Relaxed structures: Bi3Cu on amorphous HfO2

The learned potential PET-MAD made the oxide and the electrode by melting and quenching. DFT then relaxed the atoms toward forces of 0.1 eV/Å.

A periodic stack of oxide and electrode (Bi31Cu10Hf42O84), relaxed in r2SCAN:
167
Lattice="10.5 0 0 0 10.5 0 0 0 27.6733" pbc="T T T"
O 7.342 0.248 0.114
O 4.128 3.053 0.121
O 6.662 4.2 0.06
O 10.073 9.983 0.191
Hf 3.186 1.222 0.294
O 1.971 5.167 0.453
O 8.866 2.749 0.633
Hf 6.904 2.159 0.722
Hf 6.208 6.296 0.698
Hf 5.772 9.637 0.682
O 4.635 7.914 0.946
O 1.79 7.762 0.993
O 7.287 8.129 1.11
O 4.393 5.51 1.154
O 10.13 4.792 1.313
O 9.877 7.548 1.425
O 5.127 1.036 1.464
O 2.526 10.311 1.637
Hf 0.349 2.918 1.688
Hf 0.53 9.32 1.801
O 7.708 5.553 1.925
O 2.419 2.383 1.991
Hf 0.867 6.18 2.124
Hf 4.005 3.796 2.154
O 5.972 3.344 2.292
O 0.24 0.972 2.416
O 7.574 1.498 2.668
O 5.815 9.564 2.748
Hf 8.289 7.483 2.848
O 9.183 9.436 2.903
O 1.254 4.332 3.207
O 2.683 6.804 3.241
Hf 4.354 8.156 3.201
O 5.945 7.02 3.386
Hf 2.377 0.803 3.485
Hf 7.575 3.87 3.497
Hf 5.823 0.964 3.596
O 9.444 2.959 3.707
O 9.941 6.541 3.742
Hf 9.161 0.716 3.825
O 4.047 2.097 3.831
O 1.331 9.432 3.817
O 4.108 4.66 3.916
O 3.98 10.095 4.293
O 7.643 5.427 4.687
O 1.197 1.649 4.83
O 6.382 2.909 4.801
O 7.923 7.98 4.795
O 7.318 0.248 4.893
Hf 0.723 3.551 4.989
Hf 3.011 5.993 5.106
O 4.207 7.66 5.245
Hf 4.511 3.276 5.531
Hf 6.188 6.726 5.599
O 9.742 10.358 5.583
O 1.295 6.905 5.694
Hf 0.87 8.904 5.726
O 2.498 4.058 5.819
Hf 9.323 6.305 5.79
O 10.025 4.527 6.184
O 4.899 5.263 6.19
Hf 8.037 9.299 6.213
Hf 4.279 9.925 6.324
O 4.545 1.369 6.369
O 6.037 8.892 6.553
O 9.739 8.138 6.705
O 2.382 9.576 6.732
O 7.631 6.605 6.947
Bi 5.898 4.213 9.248
Bi 8.016 8.283 9.461
Bi 4.004 9.747 9.757
Bi 1.669 1.293 10.216
Bi 10.392 6.729 10.787
Bi 3.126 6.982 10.808
Bi 3.484 3.686 11.104
Bi 6.427 6.508 11.225
Bi 10.197 3.578 11.285
Bi 7.132 2.882 11.531
Bi 9.996 10.042 11.482
Bi 6.54 10.258 11.519
Cu 3.977 1.118 11.936
Cu 3.537 9.141 12.417
Cu 1.195 8.266 12.596
Cu 1.839 0.375 12.926
Bi 4.03 6.768 14.244
Bi 4.017 3.446 14.307
Bi 0.062 3.462 14.366
Bi 4.274 0.04 14.546
Bi 0.26 6.637 14.585
Bi 7.46 6.674 14.579
Bi 10.329 0.042 14.707
Cu 2.128 9.022 14.771
Bi 7.282 9.761 14.901
Bi 7.266 3.247 14.994
Cu 1.98 1.893 15.302
Cu 2.479 7.265 16.441
Cu 0.321 8.573 16.546
Cu 3.958 1.565 16.767
Bi 4.905 6.143 17.248
Bi 6.597 1.17 17.508
Bi 7.66 7.621 17.519
Bi 9.821 1.867 17.726
Cu 4.992 3.518 17.671
Bi 0.508 5.931 17.83
Bi 2.637 9.851 17.776
Bi 2.168 3.049 17.999
Bi 7.576 4.17 17.979
Bi 10.345 9.623 18.955
Bi 2.947 7.104 19.261
O 3.089 0.321 20.835
O 7.515 4.072 20.893
O 0.069 5.456 20.884
O 7.861 7.331 21.249
Hf 1.693 1.529 21.515
Hf 8.656 5.601 21.51
O 5.835 9.487 21.592
O 2.142 3.445 21.743
O 10.36 1.17 21.981
O 4.974 2.251 22.242
Hf 4.438 0.134 22.271
Hf 6.674 3.394 22.547
Hf 1.27 5.268 22.479
Hf 7.21 8.546 22.668
O 9.298 9.157 22.745
O 3.342 5.35 22.999
O 7.377 5.206 23.155
O 2.654 1.302 23.29
O 8.266 2.525 23.304
O 9.851 5.52 23.283
O 3.417 9.031 23.316
Hf 3.489 3.272 23.428
O 1.473 7.127 23.445
Hf 9.294 0.563 23.522
O 7.308 10.488 23.619
O 5.612 7.327 23.752
Hf 3.535 7.1 24.077
O 1.221 4.003 24.162
O 5.374 3.951 24.164
Hf 10.306 8.075 24.183
O 4.92 0.365 24.377
Hf 9.456 3.869 24.446
O 8.215 7.596 24.358
O 0.569 9.986 24.571
Hf 6.922 6.234 24.934
O 10.064 1.992 24.975
Hf 3.245 10.064 25.093
O 3.34 3.049 25.455
O 7.86 4.408 25.534
Hf 6.612 0.185 25.561
O 2.769 5.799 25.742
O 8.754 10.285 25.663
O 3.332 8.203 25.852
O 10.165 7.821 26.105
Hf 5.245 3.757 26.185
O 10.255 4.544 26.239
Hf 0.118 0.634 26.301
O 6.384 2.094 26.302
Hf 1.738 4.15 26.25
O 5.368 5.914 26.365
O 6.577 8.831 26.373
O 2.076 0.338 26.514
O 4.53 0.009 26.875
O 7.871 6.537 26.946
Hf 8.615 8.594 27.079
O 1.088 2.392 27.471
Hf 8.696 4.726 27.546
Hf 3.151 6.799 27.539

A periodic stack of oxide and electrode (Bi31Cu10Hf42O84), relaxed in r2SCAN:
167
Lattice="10.5 0 0 0 10.5 0 0 0 27.5429" pbc="T T T"
Hf 0.429 4.054 0.043
O 4.237 9.388 0.042
O 4.825 3.632 0.112
Hf 0.626 0.518 0.418
O 0.081 9.09 0.392
Hf 4.186 5.621 0.642
O 8.83 0.583 0.698
O 2.454 7.45 0.682
O 6.399 5.476 0.779
O 8.716 7.359 0.794
O 6.812 9.178 0.762
Hf 7.367 3.756 0.888
Hf 3.316 2.724 1.249
O 4.985 1.202 1.312
Hf 0.422 7.313 1.304
O 4.806 7.249 1.739
Hf 6.851 7.314 1.704
O 1.391 3.396 1.758
O 9.268 3.444 1.824
O 2.047 10.114 1.787
Hf 3.641 8.932 2.009
O 3.757 4.555 2.267
O 0.245 1.016 2.386
O 7.012 2.658 2.577
O 10.471 5.85 2.614
Hf 8.77 1.354 2.654
O 10.261 8.395 3.035
O 3.6 2.197 3.185
O 7.264 0.231 3.312
Hf 5.492 1.355 3.316
O 7.111 5.618 3.374
O 6.782 8.146 3.437
Hf 0.243 3.944 3.465
O 2.416 8.226 3.546
O 4.457 9.979 3.517
Hf 0.903 9.978 3.585
O 9.192 2.578 4.294
Hf 3.446 4.01 4.265
O 1.812 5.198 4.266
Hf 9.69 6.898 4.402
O 9.586 0.079 4.482
O 5.545 3.137 4.58
Hf 7.573 4.015 4.615
O 1.539 2.819 4.66
O 9.438 4.94 4.811
O 4.279 5.928 4.794
Hf 6.175 6.714 4.929
Hf 7.386 9.527 5.023
O 2.115 0.102 5.116
Hf 2.458 6.987 5.096
O 5.768 0.649 5.322
O 8.189 7.677 5.398
O 0.585 7.354 5.606
Hf 4.069 9.789 5.618
O 5.736 8.565 5.768
O 6.826 5.216 5.994
Hf 9.145 1.399 6.076
O 3.621 3.261 6.216
Hf 2.094 1.792 6.268
O 7.485 2.622 6.294
O 3.212 8.226 6.399
Hf 5.414 2.279 6.467
O 8.085 10.405 6.658
O 3.889 0.841 6.936
O 0.31 1.657 7.065
Bi 1.622 5.003 8.269
Bi 9.037 4.839 8.367
Bi 5.607 3.276 9.52
Bi 2.267 2.242 9.784
Bi 8.608 2.388 10.372
Cu 0.27 3.963 10.378
Bi 2.56 6.835 10.518
Bi 8.453 9.564 10.709
Bi 1.202 9.7 10.663
Bi 8.835 6.335 10.955
Bi 5.607 5.977 11.148
Bi 4.995 9.453 11.14
Cu 0.519 1.938 11.844
Bi 4.487 2.008 11.941
Bi 1.184 5.198 12.57
Cu 10.151 10.148 12.798
Bi 7.419 3.79 12.987
Bi 7.563 0.555 13.668
Bi 4.245 8.086 13.908
Bi 7.834 7.534 14.094
Bi 0.818 8.005 14.062
Bi 0.932 1.267 14.518
Bi 4.089 0.419 15.085
Cu 8.302 5.039 15.124
Cu 8.775 2.508 15.34
Cu 9.572 9.899 15.278
Bi 0.378 4.311 15.619
Cu 6.358 9.28 15.556
Bi 6.165 2.931 16.144
Cu 7.717 0.579 16.604
Bi 6.415 6.224 16.715
Cu 8.387 8.451 16.826
Bi 0.501 7.73 17.307
Cu 8.39 4.048 17.387
Bi 10.358 0.391 17.781
Bi 3.23 10.171 17.886
Bi 6.382 9.429 18.333
Bi 0.267 3.532 18.555
Bi 8.647 6.389 18.807
Bi 7.117 2.043 18.92
Bi 3.869 2.439 18.888
O 0.926 0.008 20.813
O 3.194 4.979 20.784
O 0.776 6.959 20.826
O 3.634 1.711 21.068
Hf 1.34 5.076 21.174
O 8.707 8.491 21.346
Hf 0.305 8.751 21.592
O 0.933 3.003 21.71
O 4.342 7.546 21.788
O 7.348 1.192 21.878
Hf 1.893 1.236 22.009
O 5.747 3.656 21.985
Hf 4.679 5.577 21.964
Hf 5.402 1.586 22.312
O 9.138 4.643 22.407
O 5.616 10.005 22.403
Hf 7.79 9.823 22.55
O 6.617 5.905 22.674
Hf 8.602 6.725 22.686
O 1.859 9.253 22.92
Hf 3.954 9.052 22.957
O 1.474 5.054 23.189
O 10.31 7.535 23.266
O 9.689 10.016 23.255
O 3.561 0.756 23.39
Hf 7.3 3.971 23.388
Hf 0.101 3.518 23.606
O 7.297 8.133 23.623
O 4.076 5.688 23.785
O 1.162 1.749 23.95
O 6.188 2.257 24.071
O 8.816 2.762 24.367
O 8.355 5.776 24.491
Hf 5.986 6.781 24.711
O 4.555 8.395 24.713
Hf 0.349 8.996 24.677
O 6.219 4.668 25.03
O 3.41 3.283 25.067
Hf 2.462 5.276 25.109
Hf 2.699 1.31 25.268
O 1.764 7.224 25.252
O 0.69 4.207 25.421
Hf 5.28 3.038 25.736
O 2.074 9.852 25.677
O 9.486 8.001 25.757
O 4.633 1.066 25.919
O 9.994 0.014 25.959
Hf 8.691 1.623 26.047
O 7.405 10.45 25.998
O 4.209 6.374 26.24
O 6.96 7.256 26.349
Hf 3.163 8.19 26.328
Hf 8.718 6.217 26.399
O 10.343 2.222 27.02
O 6.93 2.271 27.026
O 8.699 4.27 26.995
Hf 8.603 9.213 27.187
Hf 5.788 0.175 27.33
O 2.322 1.609 27.324
O 2.453 4.68 27.277
O 0.087 6.032 27.342

A periodic stack of oxide and electrode (Bi31Cu10Hf42O84), relaxed in r2SCAN:
167
Lattice="10.5 0 0 0 10.5 0 0 0 27.3426" pbc="T T T"
Hf 5.56 1.875 0.106
Hf 8.264 4.758 0.066
Hf 8.267 9.552 0.17
O 1.849 0.377 0.417
O 9.76 8.246 0.459
Hf 5.504 6.873 0.612
O 4.407 0.33 0.823
O 1.801 5.427 0.79
O 2.204 2.941 0.984
O 1.737 8.027 1.103
O 7.031 0.802 1.152
O 6.778 8.588 1.152
O 9.848 5.345 1.28
O 7.188 5.962 1.418
O 10.317 2.351 1.453
O 4.245 8.524 1.518
O 4.688 2.784 1.838
O 9.454 10.306 1.828
O 8.03 3.574 1.995
Hf 2.938 1.231 2.091
Hf 0.82 4.121 2.066
O 4.37 6.17 2.184
Hf 8.586 1.617 2.343
Hf 0.145 8.684 2.341
Hf 5.765 9.907 2.355
O 1.895 9.944 2.762
Hf 4.429 4.344 3.103
Hf 8.166 5.499 3.138
Hf 3.277 7.761 3.137
O 9.213 7.374 3.177
O 2.328 4.462 3.38
O 1.382 7.063 3.386
O 4.346 0.319 3.471
O 7.238 0.241 3.595
O 6.228 4.981 3.815
O 2.131 1.81 3.859
O 5.335 8.419 3.876
O 10.054 4.475 3.966
O 9.258 1.751 4.218
O 10.428 9.374 4.368
Hf 1.579 10.449 4.725
O 4.422 3.201 4.826
O 3.666 6.254 4.763
Hf 1.627 5.795 4.924
O 2.868 8.847 4.891
O 7.723 6.585 5.016
Hf 9.277 7.887 5.201
Hf 7.841 0.658 5.426
Hf 5.7 6.64 5.406
Hf 4.642 9.802 5.424
Hf 9.99 3.092 5.589
Hf 2.741 2.491 5.848
O 0.231 6.795 5.938
O 5.946 0.891 5.973
O 0.688 1.548 5.966
O 1.382 4.04 5.982
O 3.088 0.513 6.092
O 8.373 9.425 6.137
O 7.965 2.71 6.166
Hf 5.822 3.176 6.322
O 5.307 8.25 6.478
O 5.818 5.098 6.641
O 4.125 2.8 7.285
Bi 9.986 3.501 9.114
Cu 4.568 2.541 9.195
Bi 0.53 10.325 9.161
Bi 2.565 4.484 9.561
Bi 8.926 6.513 9.601
Bi 8.03 9.73 9.577
Bi 4.264 10.375 9.842
Cu 2.127 1.772 9.866
Bi 7.199 2.233 9.87
Bi 5.893 5.181 9.94
Bi 2.231 7.678 9.897
Cu 0.188 5.295 11.305
Cu 3.838 2.063 11.573
Cu 3.785 5.861 11.632
Bi 1.47 0.073 12.165
Bi 8.669 0.124 12.558
Bi 8.905 7.222 12.698
Bi 5.424 0.169 12.774
Bi 8.881 3.746 12.81
Bi 1.937 3.786 12.773
Bi 5.49 3.839 12.99
Bi 1.725 7.361 12.965
Bi 5.543 7.434 13.09
Cu 3.59 5.63 14.091
Cu 7.53 5.531 14.288
Bi 10.443 2.005 14.92
Bi 3.202 0.682 14.963
Cu 3.651 3.45 15.275
Cu 9.36 4.401 15.746
Cu 1.409 4.282 15.973
Bi 8.177 0.112 16.125
Bi 6.396 8.101 16.071
Bi 0.155 6.858 16.22
Bi 5.582 2.085 16.693
Bi 3.372 6.257 16.673
Bi 6.893 5.089 16.833
Bi 3.956 9.663 17.372
Bi 0.385 9.802 17.465
Bi 0.063 2.709 17.907
Bi 3.123 3.464 18.06
Bi 9.384 5.538 18.579
O 10.43 7.441 20.549
Hf 0.568 9.324 20.694
O 2.556 9.329 20.713
O 4.252 1.086 21.04
O 2.625 3.729 21
O 0.641 1.019 21.106
O 9.016 3.257 21.137
O 5.894 8.643 21.31
O 9.185 9.895 21.353
O 7.333 1.071 21.526
O 6.154 3.793 21.532
O 7.829 6.096 21.546
Hf 2.404 1.896 21.584
O 4.179 6.087 21.925
Hf 4.132 9.635 21.852
Hf 9.299 1.484 21.953
Hf 5.98 6.759 22.134
Hf 5.665 2.028 22.214
Hf 7.874 4.253 22.42
Hf 10.14 6.871 22.388
Hf 7.538 9.609 22.509
Hf 2.973 4.739 22.678
O 0.811 8.524 22.776
O 1.12 5.517 22.945
O 2.673 0.381 23.042
O 3.9 2.677 23.133
O 5.624 0.072 23.229
O 1.475 2.882 23.309
O 8.785 8.036 23.334
O 9.216 2.783 23.618
O 3.755 8.626 23.574
O 9.185 5.419 23.733
O 6.351 8.068 23.728
O 8.405 0.42 23.776
O 6.486 5.56 23.794
O 6.612 2.936 24.009
Hf 1.934 9.287 24.249
Hf 0.203 4.101 24.424
Hf 2.828 1.704 24.687
O 3.661 4.801 24.664
Hf 7.877 6.927 24.836
Hf 5.456 9.428 25.037
O 1.111 0.5 25.129
Hf 8.048 1.877 25.171
Hf 5.552 4.428 25.286
O 3.583 10.358 25.523
O 1.204 5.38 25.703
O 1.535 2.881 25.805
O 6.343 0.663 25.899
O 1.708 8.189 25.932
O 7.484 8.671 25.855
O 4.203 2.659 26.072
O 9.439 3.352 26.093
O 9.234 6.239 26.234
O 6.742 5.863 26.273
O 4.692 8.14 26.438
O 9.133 0.724 26.563
O 6.869 3.263 26.647
Hf 2.745 4.356 26.711
Hf 0.456 1.552 26.951
O 4.553 5.164 27.079
Hf 0.579 6.767 27.101
Hf 3.037 9.204 27.311
